Relaxed point defects in CsAlSi2Sb4Se12 (P-42c)

Each is one defect in a periodic cell, named by the atoms that it adds and removes. Nearby atoms may have rearranged, and its site needn't be the most stable one. Unless it was free, the lattice is the bulk crystal's, which may come from another functional.

Cs in place of one Sb atom (Al4Cs5Sb15Se48Si8, charge -2), relaxed in r2SCAN+rVV10:
80
Lattice="0 10.6828 -10.2766 10.6828 0 -10.2766 -10.6828 0 -10.2766" pbc="T T T"
Se 1.562 9.554 -27.081
Al -0.018 10.567 -25.602
Sb 2.483 7.823 -25.372
Se 4.46 9.416 -24.795
Se -1.209 8.951 -24.324
Si -5.281 8.012 -23.141
Cs 0.148 5.427 -23.049
Se 3.843 6.656 -22.43
Se 0.542 8.938 -21.785
Se 6.485 9.335 -21.827
Se -4.174 9.384 -21.708
Sb -2.099 7.933 -20.824
Sb 2.402 3.002 -20.719
Sb -7.796 8.289 -20.318
Cs 3.391 8.768 -19.803
Se -1.269 4.153 -19.497
Se 1.358 5.959 -19.525
Se 1.566 1.097 -19.191
Se 9.01 9.612 -19.179
Se -3.979 6.794 -19.065
Se 6.541 6.788 -19.106
Se -1.829 9.822 -19.105
Se 4.09 3.641 -18.841
Si -2.615 5.333 -18.066
Si -8.001 5.333 -17.981
Si 7.944 5.358 -18.006
Cs -5.38 10.657 -18.035
Si 2.582 5.117 -17.915
Se -4.003 3.918 -16.897
Se -6.609 6.787 -16.925
Se 6.603 3.932 -16.832
Se 3.967 6.608 -16.811
Se 1.614 9.601 -16.827
Se -1.531 1.119 -16.731
Se -1.146 6.392 -16.657
Se 9.356 6.462 -16.608
Se 1.254 4.023 -16.375
Sb -2.781 8.256 -15.85
Sb 7.699 8.279 -15.769
Sb 2.878 2.186 -15.54
Sb 2.355 7.797 -15.15
Sb -2.373 2.919 -15.124
Sb 8.332 2.985 -15.104
Se -4.277 1.349 -14.269
Se 6.491 1.319 -14.279
Se 4.282 9.381 -14.336
Se -3.742 6.596 -14.098
Se -1.062 9.071 -14.115
Se -6.88 4.084 -13.999
Se 6.762 6.584 -13.99
Se 3.847 3.978 -13.882
Se 1.158 1.345 -13.839
Si -5.282 7.913 -13.029
Si -5.438 2.737 -12.86
Cs -0.04 5.359 -12.865
Si 5.361 2.669 -12.821
Se -4.065 4.189 -11.764
Se 3.905 6.638 -11.799
Se 9.531 1.575 -11.719
Se -1.257 1.741 -11.728
Se 6.759 4.091 -11.727
Se 1.059 9.043 -11.673
Se -6.441 1.309 -11.409
Se 4.295 1.276 -11.342
Sb 2.403 2.923 -10.578
Sb -2.406 7.769 -10.54
Al 10.649 0.01 -10.3
Al -0.191 0.099 -10.322
Sb -3.059 2.467 -10.082
Sb 7.744 2.354 -10.046
Se -1.388 4.281 -9.204
Se 1.302 6.381 -9.207
Se 1.48 1.19 -8.961
Se 4.066 3.871 -8.778
Cs 5.631 0.368 -7.46
Se -1.538 1.249 -6.516
Se 1.27 4.261 -6.272
Sb 2.868 2.352 -5.432
Al 0.018 0.046 -5.148
Se 1.13 1.601 -3.721

Cs in place of one Sb atom (Al4Cs5Sb15Se48Si8, charge -1, atomic moments summing to 0.6 μB), loosely relaxed in r2SCAN+rVV10:
80
Lattice="0 10.6828 -10.2766 10.6828 0 -10.2766 -10.6828 0 -10.2766" pbc="T T T"
Se 1.506 9.499 -27.003
Sb 2.495 7.767 -25.316
Se 4.457 9.386 -24.778
Se -1.326 9.317 -24.179
Cs 0.141 5.269 -23.021
Se 3.858 6.638 -22.422
Se 0.583 8.963 -22.209
Se 6.497 9.329 -21.797
Se -4.299 9.346 -21.635
Sb -2.351 7.776 -20.803
Sb 2.411 2.967 -20.681
Al 0.001 0.008 -20.531
Sb -7.814 8.255 -20.293
Cs 3.381 8.772 -19.864
Se 1.339 6.005 -19.563
Se -1.279 4.154 -19.501
Se -1.715 9.697 -19.228
Se 1.614 1.064 -19.134
Se -4.051 6.751 -19.065
Se 9.035 9.63 -19.137
Se 6.605 6.866 -18.978
Se 4.098 3.689 -18.839
Si -2.625 5.299 -18.06
Si 2.588 5.19 -17.957
Cs -5.361 10.663 -18.007
Si 8.004 5.403 -17.911
Se -4.037 3.92 -16.901
Se -6.649 6.739 -16.926
Se 3.986 6.67 -16.852
Se 1.63 9.61 -16.876
Se 6.641 3.977 -16.776
Se -1.526 1.187 -16.726
Se -1.171 6.41 -16.695
Se 9.446 6.488 -16.485
Se 1.278 4.119 -16.39
Sb -2.792 8.262 -15.819
Sb 7.74 8.262 -15.664
Sb 2.902 2.276 -15.587
Al 0.026 0.015 -15.319
Sb 2.349 7.813 -15.189
Sb 8.375 2.914 -15.123
Sb -2.395 2.969 -15.107
Se 6.513 1.274 -14.306
Se 4.283 9.376 -14.339
Se -4.289 1.391 -14.247
Se -3.715 6.586 -14.073
Se -1.042 9.07 -14.131
Se -6.913 4.087 -13.975
Se 1.16 1.523 -13.864
Se 3.93 4.008 -13.918
Se 6.794 6.596 -13.9
Si -5.259 7.903 -13.006
Si 5.401 2.648 -12.861
Cs -0.028 5.406 -12.867
Si -5.45 2.767 -12.828
Si 5.322 7.987 -12.844
Se -1.305 1.804 -11.754
Se 6.803 4.054 -11.754
Se 3.839 6.595 -11.804
Se 9.582 1.568 -11.691
Se -4.098 4.22 -11.695
Se 1.064 9.047 -11.649
Se -6.432 1.306 -11.392
Se 4.312 1.265 -11.395
Sb 2.406 2.89 -10.646
Al -0.226 0.041 -10.537
Sb -2.378 7.786 -10.49
Sb 7.757 2.323 -10.052
Sb -3.054 2.508 -10.028
Se -1.37 4.326 -9.155
Se 1.28 6.343 -9.204
Se 1.443 1.066 -9.135
Se 4.03 3.796 -8.785
Si 2.652 5.272 -7.713
Cs 5.658 0.322 -7.444
Se -1.554 1.194 -6.579
Se 1.253 4.178 -6.287
Sb 2.89 2.325 -5.413
Al 0.02 0.029 -5.201
Se 1.124 1.556 -3.74

Al in place of one Se atom (Al5Cs4Sb16Se47Si8, charge +1), loosely relaxed in r2SCAN+rVV10:
80
Lattice="0 10.6828 -10.2766 10.6828 0 -10.2766 -10.6828 0 -10.2766" pbc="T T T"
Al -0.028 10.666 -30.784
Se 1.636 9.567 -27.009
Al 0.037 10.657 -25.579
Sb 2.47 7.741 -25.415
Se 4.384 9.305 -24.579
Se -1.077 8.969 -24.289
Cs 0.001 5.182 -23.387
Si -5.292 8.092 -23.086
Se 1.271 9.154 -22.233
Se 3.944 6.62 -21.879
Se 6.585 9.373 -21.748
Se -4.13 9.401 -21.598
Sb -2.393 7.516 -20.985
Sb 2.169 2.899 -20.798
Al 0.131 10.582 -20.736
Sb 3.09 8.686 -20.455
Sb -7.84 8.296 -20.311
Se -1.125 4.449 -19.525
Se -0.974 8.953 -19.229
Se 1.542 1.101 -19.093
Se 3.593 4.266 -19.077
Se -4.017 6.781 -19.095
Se 9.054 9.603 -19.094
Se 6.555 6.836 -19.027
Al 1.22 7.736 -18.668
Si -2.602 5.349 -18.008
Si 7.904 5.33 -18.001
Cs -5.557 10.658 -17.912
Si 2.209 5.596 -17.804
Se 6.48 3.844 -16.998
Se -3.983 3.856 -16.984
Se -6.585 6.77 -16.965
Se 1.705 9.427 -16.824
Se -1.58 1.084 -16.705
Se 3.989 6.67 -16.736
Se -1.3 6.438 -16.489
Se 9.323 6.352 -16.529
Se 1.102 4.306 -16.251
Sb 7.813 8.327 -15.718
Sb 2.817 2.449 -15.624
Sb -3.013 8.241 -15.634
Al -0.122 10.585 -15.642
Sb -2.407 2.895 -15.105
Sb 2.477 7.742 -14.923
Se 6.413 1.249 -14.401
Se -4.366 1.349 -14.283
Se 4.277 9.497 -14.237
Se -1.134 9.085 -14.108
Se 6.753 6.682 -13.962
Se 1.084 1.632 -13.913
Se -6.944 4.051 -13.866
Se 3.916 4.071 -13.878
Se -3.842 6.504 -13.869
Si 5.446 2.696 -12.913
Si -5.438 2.711 -12.78
Si -5.282 7.914 -12.779
Cs -0.086 5.287 -12.718
Se 6.963 4.117 -11.936
Se 3.922 6.668 -11.79
Se 9.628 1.56 -11.723
Se -3.961 4.059 -11.673
Se 1.034 9.064 -11.666
Se -1.285 1.408 -11.622
Se 4.485 1.299 -11.381
Se -6.516 1.368 -11.268
Sb 2.507 2.82 -10.624
Sb -2.349 7.755 -10.444
Sb 7.93 2.526 -10.093
Sb -2.991 2.35 -9.941
Se 1.289 6.363 -9.226
Se -1.359 4.228 -9.146
Se 1.655 1.018 -8.981
Se 4.106 3.855 -8.83
Cs 5.521 0.112 -7.76
Si 2.713 5.32 -7.775
Se -1.76 0.866 -6.818
Se 1.307 4.219 -6.352
Sb 2.934 2.397 -5.462
Sb -2.408 2.757 -5.165
Se 1.039 1.468 -3.992

Al in place of one Se atom (Al5Cs4Sb16Se47Si8, charge +3), loosely relaxed in r2SCAN+rVV10:
80
Lattice="0 10.6828 -10.2766 10.6828 0 -10.2766 -10.6828 0 -10.2766" pbc="T T T"
Se 1.576 9.537 -27.183
Sb -2.762 8.351 -25.899
Sb 2.378 7.706 -25.603
Al 0.108 10.632 -25.636
Se 4.277 9.294 -24.71
Se -0.892 8.94 -24.248
Cs 0.003 5.161 -23.444
Si -5.275 8.149 -23.08
Se 3.943 6.401 -22.158
Se 1.61 9.071 -21.986
Se 6.117 9.24 -21.707
Se -4.081 9.453 -21.607
Sb -2.425 7.5 -21.063
Sb 2.144 2.895 -20.942
Sb 3.546 8.38 -20.53
Al 0.364 10.569 -20.543
Sb -7.864 8.34 -20.323
Se -1.113 4.435 -19.551
Se -1.062 9.003 -19.267
Se 1.5 1.126 -19.214
Se 3.44 4.467 -19.246
Se 8.942 9.631 -19.222
Se -4.024 6.751 -19.148
Se 6.484 6.859 -18.942
Si -2.611 5.32 -18.083
Si 7.874 5.331 -17.975
Al 0.375 7.516 -17.942
Si 2.13 5.649 -17.784
Se 6.431 3.847 -17.019
Se -6.551 6.784 -17.021
Se -3.917 3.909 -16.891
Se -1.52 1.056 -16.732
Se 3.928 6.666 -16.718
Se 1.476 9.315 -16.703
Se 9.323 6.344 -16.533
Se -1.333 6.481 -16.483
Se 1.08 4.262 -16.271
Sb -3.063 8.427 -15.686
Sb 2.875 2.478 -15.633
Al -0.185 10.675 -15.49
Sb -2.295 2.838 -15.085
Sb 2.509 7.7 -14.811
Se 6.323 1.271 -14.382
Se -4.234 1.278 -14.27
Se 4.276 9.526 -14.25
Se -3.825 6.538 -14.056
Se -6.794 4.013 -13.986
Se -1.325 9.195 -14
Se 1.22 1.509 -13.932
Se 6.789 6.716 -13.91
Se 3.866 4.104 -13.844
Si -5.397 7.799 -13.06
Si 5.391 2.724 -12.882
Si -5.343 2.68 -12.826
Cs -0.044 5.233 -12.676
Se 6.909 4.13 -11.902
Se 9.54 1.57 -11.795
Se -3.822 4.029 -11.761
Se 3.969 6.713 -11.769
Se 0.996 9.015 -11.716
Se -1.03 1.383 -11.508
Se 4.43 1.324 -11.356
Se -6.452 1.422 -11.263
Sb 2.483 2.811 -10.478
Sb -2.536 7.748 -10.457
Al -0.071 10.664 -10.345
Sb 7.896 2.513 -10.107
Sb -2.888 2.349 -9.976
Se 1.313 6.371 -9.239
Se -1.366 4.308 -9.148
Se 1.901 0.93 -8.79
Se 4.177 3.886 -8.831
Si 2.75 5.322 -7.804
Cs -5.575 0.066 -7.749
Cs 5.575 0.122 -7.573
Se -1.759 0.924 -6.754
Se 1.352 4.224 -6.368
Sb 2.944 2.365 -5.512
Sb -2.498 2.798 -5.118
Se 1.089 1.533 -3.929

Al in place of one Se atom (Al5Cs4Sb16Se47Si8, charge +5), loosely relaxed in r2SCAN+rVV10:
80
Lattice="0 10.6828 -10.2766 10.6828 0 -10.2766 -10.6828 0 -10.2766" pbc="T T T"
Se 1.57 9.468 -27.048
Sb 2.43 7.638 -25.501
Al 0.054 10.573 -25.546
Se 4.348 9.184 -24.541
Se -1.038 8.923 -24.193
Cs 0.151 5.198 -23.336
Se 1.496 9.064 -21.983
Se 3.901 6.472 -21.853
Se -4.369 9.351 -21.844
Se 6.216 9.247 -21.555
Sb -2.6 7.522 -21.322
Sb 2.234 2.687 -20.872
Sb 3.45 8.648 -20.466
Al 10.651 10.575 -20.474
Sb -2.702 2.642 -20.42
Sb -7.818 8.194 -20.408
Se -1.578 9.544 -19.811
Se -1.078 4.604 -19.647
Se -4.076 6.847 -19.281
Se 3.982 3.927 -19.196
Se 1.661 0.93 -19.133
Se 8.965 9.63 -19.064
Se 6.567 6.752 -18.837
Si -2.579 5.528 -18.198
Cs -5.474 10.529 -18.136
Si -7.907 5.311 -18.027
Si 7.998 5.252 -17.891
Al -0.786 9.023 -17.661
Si 2.85 4.911 -17.6
Se -6.527 6.776 -16.962
Se 3.799 6.818 -17.017
Se 6.572 3.737 -16.884
Se -3.813 4.103 -16.936
Se 1.451 9.493 -16.81
Se -1.428 1.146 -16.691
Se -1.305 6.846 -16.692
Se 1.211 4.024 -16.44
Se 9.406 6.294 -16.439
Sb 7.909 8.306 -15.714
Sb 2.933 2.1 -15.595
Sb -3.194 8.443 -15.378
Sb 8.191 2.701 -15.19
Sb -2.302 2.925 -15.082
Sb 2.253 7.659 -15.041
Se 4.051 9.437 -14.469
Se 6.345 1.086 -14.377
Se -4.25 1.357 -14.339
Se 6.628 6.652 -14.125
Se 3.927 3.943 -14.019
Se -6.8 4.09 -13.921
Se -1.222 9.113 -13.871
Se 1.274 1.388 -13.837
Se -3.755 6.472 -13.789
Si 5.183 8.034 -13.046
Si 5.425 2.624 -12.942
Si -5.371 2.683 -12.838
Si -5.354 7.743 -12.796
Cs -0.071 5.32 -12.626
Se 7.075 4.05 -12.193
Se 3.76 6.578 -12.015
Se -1.056 1.723 -11.773
Se 9.713 1.56 -11.661
Se -3.965 4.048 -11.655
Se 0.958 8.956 -11.654
Se -6.469 1.23 -11.444
Se 4.486 1.376 -11.299
Al 0.273 0.141 -10.571
Sb 2.547 2.958 -10.536
Sb -2.459 7.733 -10.313
Sb -2.873 2.33 -10.031
Se 1.327 6.316 -9.201
Se -1.314 4.203 -9.101
Se 1.758 1.062 -8.964
Se 4.212 3.874 -8.773
Cs 5.634 0.321 -7.626
Se -1.627 0.631 -6.676
Se 1.356 4.236 -6.323
Sb 2.972 2.426 -5.431
Al -0.049 0.01 -4.966
Se 1.114 1.664 -3.796

Al in place of one Se atom (Al5Cs4Sb16Se47Si8, charge -1), loosely relaxed in r2SCAN+rVV10:
80
Lattice="0 10.6828 -10.2766 10.6828 0 -10.2766 -10.6828 0 -10.2766" pbc="T T T"
Se 1.592 9.478 -27.114
Al 0.105 10.551 -25.556
Sb 2.515 7.726 -25.501
Se 4.357 9.343 -24.593
Se -1.01 8.908 -24.23
Cs -0.013 5.286 -23.371
Si -5.372 8.162 -23.175
Se 3.84 6.624 -21.941
Se 1.075 9.137 -21.822
Se 6.473 9.387 -21.71
Se -4.439 9.368 -21.632
Sb 2.161 2.907 -20.841
Sb -7.74 8.311 -20.498
Sb -1.314 7.565 -20.429
Sb 2.937 8.348 -20.161
Se -1.029 4.091 -19.321
Se -1.72 9.866 -19.336
Se 1.571 1.049 -19.169
Se 3.621 4.162 -19.075
Se -3.589 6.774 -19.136
Se 9.041 9.626 -19.14
Se 6.493 6.887 -19.007
Al 0.803 7.21 -18.661
Cs -5.375 10.584 -18.158
Si -7.898 5.41 -18.089
Si -2.482 5.241 -17.956
Si 7.852 5.369 -17.994
Si 2.196 5.374 -17.733
Se 1.369 9.235 -17.097
Se 6.454 3.895 -16.958
Se -6.48 6.835 -17.016
Se -3.94 3.844 -16.891
Se 3.916 6.532 -16.689
Se -1.514 1.041 -16.621
Se 9.316 6.385 -16.571
Se -1.182 6.339 -16.392
Se 1.166 4.011 -16.187
Sb -2.97 8.17 -15.727
Sb 7.832 8.342 -15.651
Al -0.186 10.6 -15.749
Sb 2.98 2.266 -15.576
Sb 8.228 2.932 -15.283
Sb 2.351 7.789 -15.069
Sb -2.381 2.847 -15.028
Se 4.19 9.501 -14.47
Se 6.496 1.27 -14.281
Se -4.326 1.289 -14.23
Se -1.219 9.171 -14.146
Se 6.672 6.695 -14.033
Se -6.941 4.022 -13.939
Se 3.968 3.995 -13.88
Se -3.869 6.543 -13.872
Se 1.374 1.28 -13.838
Si -5.475 2.673 -12.811
Si 5.481 2.686 -12.802
Si -5.344 7.944 -12.791
Cs -0.025 5.402 -12.75
Se 3.759 6.656 -12.047
Se 9.613 1.544 -11.77
Se 6.923 4.144 -11.781
Se -1.012 1.836 -11.741
Se -4.066 4.104 -11.725
Se 1.013 9.058 -11.749
Se -6.572 1.334 -11.317
Se 4.436 1.311 -11.306
Sb 2.544 2.974 -10.581
Sb -2.425 7.77 -10.455
Al 0.029 0.209 -10.303
Al -0.019 10.648 -10.299
Sb -2.924 2.387 -10.104
Sb 7.909 2.406 -10.071
Se -1.422 4.328 -9.182
Se 1.349 6.426 -9.248
Se 1.654 1.267 -8.887
Se 4.219 3.993 -8.852
Cs 5.482 0.015 -7.75
Se -1.777 1.148 -6.741
Se 1.367 4.333 -6.371
Sb 2.93 2.411 -5.563
Se 1.076 1.417 -4.097

Al in place of one Se atom (Al5Cs4Sb16Se47Si8, charge -3), loosely relaxed in r2SCAN+rVV10:
80
Lattice="0 10.6828 -10.2766 10.6828 0 -10.2766 -10.6828 0 -10.2766" pbc="T T T"
Se 1.639 9.727 -27.204
Sb 2.363 7.87 -25.583
Se 4.145 9.445 -24.517
Se -1.021 9.118 -24.394
Cs 0.17 5.488 -23.197
Si -5.036 7.968 -23.128
Si 5.232 7.984 -23.127
Se 3.786 6.577 -22.046
Se 1.025 9.126 -21.789
Se -3.933 9.425 -21.751
Se 6.276 9.334 -21.606
Sb -2.189 7.83 -20.627
Sb -7.669 8.617 -20.552
Sb 2.832 8.132 -20.158
Se 1.431 0.792 -19.695
Se 1.199 6.184 -19.624
Se 9.175 9.659 -19.58
Se -1.415 4.227 -19.462
Se -4.086 6.801 -19.155
Se 3.962 3.615 -19.043
Se 6.629 6.82 -18.961
Se -1.64 9.676 -18.905
Si -8.058 5.621 -18.172
Si 2.658 5.243 -18.099
Si -2.778 5.356 -17.99
Cs -5.315 10.591 -17.917
Se 3.983 6.794 -17.313
Se -6.586 6.976 -17.051
Se -1.657 1.077 -16.983
Se -4.219 3.873 -17.003
Se 6.701 3.823 -16.917
Se 1.219 4.208 -16.621
Se 9.476 6.434 -16.579
Se -1.405 6.435 -16.516
Se 1.27 9.19 -16.325
Sb 2.819 2.422 -15.671
Sb 7.838 8.278 -15.719
Sb -2.883 8.381 -15.676
Al -0.03 0.058 -15.545
Sb -2.424 2.92 -15.356
Sb 8.183 3.011 -14.878
Al -0.015 10.439 -14.752
Sb 2.487 7.682 -14.613
Se -4.167 1.267 -14.357
Se 4.605 9.261 -14.415
Se 6.238 1.381 -14.23
Se 0.961 1.652 -14.069
Se -6.833 3.961 -13.904
Se 3.678 4.144 -13.869
Se 7.078 6.543 -13.914
Se -3.985 6.676 -13.944
Si -5.262 2.673 -12.929
Cs -0.204 5.154 -12.897
Se -0.744 9.015 -12.865
Si 5.106 2.749 -12.78
Al 1.714 9.216 -12.573
Se 9.43 2.009 -11.921
Se -3.807 4.089 -11.847
Se 6.494 4.165 -11.675
Se 4.184 6.681 -11.725
Se -1.073 1.538 -11.543
Se 4.042 1.307 -11.362
Se -6.119 1.258 -11.34
Sb -8.209 2.729 -10.742
Sb -2.497 7.685 -10.616
Sb 2.205 2.901 -10.392
Sb 7.656 2.415 -10.125
Al 0.005 0.007 -10.039
Sb -2.907 2.461 -10.002
Se 1.314 6.795 -9.419
Se -1.238 4.313 -9.196
Se 3.989 4.135 -8.97
Se 1.618 1.095 -8.638
Cs 5.262 0.049 -7.66
Si -2.636 5.34 -7.702
Se 1.356 4.448 -6.366
Se -1.355 1.139 -5.914
Sb 2.767 2.462 -5.556
Se 1.548 0.849 -2.967
Al -0.211 0.035 -0.802

Al in place of one Se atom (Al5Cs4Sb16Se47Si8, charge +2, atomic moments summing to 0.5 μB), loosely relaxed in r2SCAN+rVV10:
80
Lattice="0 10.6828 -10.2766 10.6828 0 -10.2766 -10.6828 0 -10.2766" pbc="T T T"
Se 1.642 9.55 -27.056
Al 0.087 10.612 -25.567
Sb 2.513 7.73 -25.482
Se 4.43 9.319 -24.648
Se -0.954 8.894 -24.243
Cs 0.03 5.133 -23.441
Si -5.306 8.133 -23.115
Se 1.517 9.267 -22.145
Se 3.975 6.545 -22.048
Se 6.508 9.356 -21.716
Se -4.13 9.434 -21.634
Sb -2.422 7.523 -21.1
Sb 2.144 2.881 -20.863
Al 0.267 10.638 -20.638
Al 10.633 10.654 -20.54
Sb 3.038 8.297 -20.362
Sb -7.858 8.325 -20.339
Se -1.076 4.454 -19.584
Se -1.07 9.027 -19.317
Se 3.49 4.38 -19.16
Se -3.984 6.776 -19.153
Se 1.534 1.099 -19.14
Se 9.036 9.602 -19.114
Se 6.52 6.859 -19.003
Si -7.917 5.351 -18.071
Si -2.554 5.354 -18.093
Al 0.513 7.517 -18.117
Si 7.867 5.343 -17.99
Si 2.132 5.587 -17.762
Se -3.88 3.909 -16.962
Se 6.428 3.861 -17.009
Se -6.524 6.811 -17.016
Se 1.545 9.348 -16.794
Se -1.547 1.017 -16.682
Se 3.91 6.649 -16.698
Se -1.26 6.526 -16.552
Se 9.315 6.336 -16.528
Se 1.074 4.228 -16.228
Sb 7.885 8.34 -15.663
Sb -3.061 8.373 -15.654
Sb 2.851 2.429 -15.596
Al -0.173 10.646 -15.598
Sb -2.328 2.849 -15.089
Sb 2.453 7.733 -14.848
Se 6.381 1.266 -14.389
Se -4.315 1.334 -14.301
Se 4.252 9.521 -14.274
Se -1.244 9.176 -14.065
Se 1.142 1.562 -13.889
Se -6.884 4.033 -13.931
Se -3.792 6.538 -13.945
Se 6.751 6.701 -13.946
Se 3.891 4.068 -13.838
Si 5.431 2.697 -12.88
Si -5.253 7.926 -12.852
Si -5.393 2.711 -12.81
Cs -0.076 5.23 -12.654
Se 6.956 4.126 -11.933
Se 9.602 1.538 -11.765
Se 3.921 6.701 -11.819
Se -3.894 4.058 -11.723
Se 0.995 9.038 -11.695
Se -1.171 1.419 -11.569
Se 4.498 1.3 -11.333
Se -6.477 1.403 -11.27
Sb 2.539 2.835 -10.545
Sb -2.393 7.746 -10.441
Sb 7.937 2.518 -10.118
Sb -2.954 2.365 -9.953
Se 1.313 6.372 -9.231
Se -1.368 4.258 -9.119
Se 1.742 1.055 -8.847
Se 4.181 3.896 -8.825
Cs 5.521 0.02 -7.752
Cs -5.569 0.033 -7.709
Se -1.789 0.903 -6.808
Se 1.36 4.258 -6.367
Sb 2.95 2.391 -5.513
Sb -2.468 2.791 -5.162
Se 1.054 1.511 -4.005

Al in place of one Se atom (Al5Cs4Sb16Se47Si8, charge +4, atomic moments summing to 0.5 μB), loosely relaxed in r2SCAN+rVV10:
80
Lattice="0 10.6828 -10.2766 10.6828 0 -10.2766 -10.6828 0 -10.2766" pbc="T T T"
Se 1.643 9.501 -27.02
Al 0.015 10.6 -25.63
Sb 2.465 7.684 -25.427
Se 4.363 9.23 -24.458
Se -1.153 8.983 -24.316
Cs 0.127 5.231 -23.335
Se 1.186 8.958 -22.097
Se -4.362 9.373 -21.857
Se 3.91 6.501 -21.824
Se 6.489 9.294 -21.572
Sb -2.575 7.586 -21.25
Sb 2.268 2.73 -20.864
Sb -2.704 2.615 -20.378
Sb -7.756 8.189 -20.374
Sb 2.988 8.457 -20.37
Al -10.657 10.597 -20.448
Se -1.684 9.595 -19.687
Se -1.102 4.592 -19.607
Se -4.114 6.817 -19.292
Se 4.053 3.943 -19.216
Se 1.702 0.984 -19.11
Se 9.066 9.581 -19.056
Se 6.636 6.697 -18.985
Si -2.62 5.523 -18.179
Cs -5.469 10.56 -18.083
Si -7.934 5.306 -18.013
Si 2.955 4.97 -17.62
Al -0.794 9.037 -17.581
Se 6.595 3.737 -16.912
Se -3.862 4.119 -16.91
Se -6.54 6.753 -16.927
Se 3.973 6.8 -16.931
Se -1.466 1.184 -16.777
Se 1.458 9.489 -16.808
Se -1.348 6.855 -16.672
Se 1.276 4.112 -16.49
Se 9.394 6.298 -16.475
Sb 7.831 8.28 -15.817
Sb 2.902 2.127 -15.596
Sb -3.184 8.48 -15.29
Sb 8.204 2.721 -15.189
Sb -2.305 2.925 -15.112
Sb 2.305 7.627 -15.068
Se 6.362 1.104 -14.386
Se -4.277 1.368 -14.389
Se 4.067 9.429 -14.449
Se 6.641 6.633 -14.139
Se 3.925 3.924 -13.986
Se 1.169 1.467 -13.895
Se -6.804 4.102 -13.943
Se -3.796 6.503 -13.762
Se -1.129 9.065 -13.846
Si 5.211 8.012 -13.042
Si 5.422 2.598 -12.911
Si -5.366 2.698 -12.866
Cs -0.027 5.312 -12.659
Si -5.314 7.841 -12.654
Se 7.038 4.036 -12.119
Se 3.804 6.565 -11.977
Se -1.174 1.65 -11.81
Se -3.979 4.075 -11.678
Se 1.082 9.036 -11.65
Se 9.75 1.59 -11.624
Se -6.46 1.253 -11.457
Se 4.46 1.292 -11.329
Al 0.164 0.071 -10.629
Sb 2.533 2.89 -10.562
Sb -2.32 7.72 -10.399
Sb -2.922 2.341 -10.047
Se 1.336 6.332 -9.207
Se -1.276 4.131 -9.115
Se 1.648 1.018 -9.024
Se 4.163 3.834 -8.762
Cs 5.554 0.161 -7.812
Si -2.655 5.234 -7.674
Se -1.535 0.709 -6.597
Se 1.334 4.207 -6.321
Sb 2.995 2.42 -5.446
Al 0.016 0.004 -4.903
Se 1.193 1.653 -3.744

Al in place of one Se atom (Al5Cs4Sb16Se47Si8, charge -2, atomic moments summing to 0.5 μB), loosely relaxed in r2SCAN+rVV10:
80
Lattice="0 10.6828 -10.2766 10.6828 0 -10.2766 -10.6828 0 -10.2766" pbc="T T T"
Se 1.627 9.708 -27.223
Sb 2.332 7.885 -25.567
Se 4.148 9.441 -24.535
Se -1.032 9.123 -24.392
Cs 0.095 5.568 -23.137
Si -5.065 7.97 -23.111
Si 5.22 7.97 -23.141
Se 3.776 6.569 -22.058
Se 1.029 9.12 -21.79
Se -3.982 9.439 -21.731
Se 6.292 9.318 -21.642
Sb -2.225 7.856 -20.615
Sb -7.722 8.56 -20.532
Al 0.005 10.68 -20.314
Sb 2.839 8.137 -20.174
Se 1.416 0.817 -19.71
Se 1.212 6.205 -19.592
Se 9.186 9.623 -19.594
Se -1.407 4.276 -19.46
Se -4.1 6.827 -19.116
Se 3.967 3.626 -19.041
Se 6.615 6.815 -18.995
Se -1.65 9.696 -18.899
Si 2.677 5.259 -18.076
Si -8.056 5.569 -18.121
Si -2.764 5.389 -17.976
Cs 5.343 10.56 -18.007
Cs -5.332 10.573 -17.917
Se 4.015 6.791 -17.27
Se -1.655 1.065 -17.002
Se -4.177 3.882 -16.99
Se -6.609 6.922 -16.995
Se 6.675 3.826 -16.912
Se 1.232 4.21 -16.614
Se 9.454 6.421 -16.578
Se -1.376 6.457 -16.512
Se 1.26 9.201 -16.35
Sb 2.829 2.418 -15.674
Sb 7.823 8.26 -15.695
Al -0.033 0.047 -15.561
Sb -2.892 8.363 -15.636
Sb -2.389 2.899 -15.358
Sb 8.174 3.034 -14.88
Al 0.019 10.509 -14.797
Sb 2.461 7.705 -14.618
Se -4.187 1.273 -14.389
Se 4.597 9.257 -14.413
Se 6.259 1.376 -14.226
Se 0.972 1.627 -14.082
Se -4.01 6.642 -13.959
Se -6.785 4.01 -13.949
Se 3.687 4.128 -13.864
Se 7.072 6.548 -13.867
Si -5.248 2.669 -12.928
Cs -0.165 5.133 -12.902
Se -0.773 9.115 -12.935
Si 5.12 2.739 -12.776
Al 1.686 9.275 -12.591
Se 9.451 2.056 -11.924
Se -3.797 4.085 -11.853
Se 6.478 4.173 -11.654
Se 4.15 6.668 -11.718
Se -1.057 1.54 -11.543
Se -6.159 1.279 -11.361
Se 4.07 1.28 -11.361
Sb -8.226 2.769 -10.72
Sb -2.497 7.663 -10.643
Sb 2.221 2.854 -10.403
Sb 7.68 2.444 -10.115
Sb -2.91 2.437 -10.01
Se 1.288 6.71 -9.369
Se -1.267 4.302 -9.192
Se 3.978 4.069 -8.904
Se 1.646 1.06 -8.643
Si -2.666 5.338 -7.704
Se 1.325 4.396 -6.334
Se -1.308 1.208 -5.948
Sb 2.928 2.483 -5.575
Se 1.589 0.927 -3.058
Al -0.25 0.06 -0.792
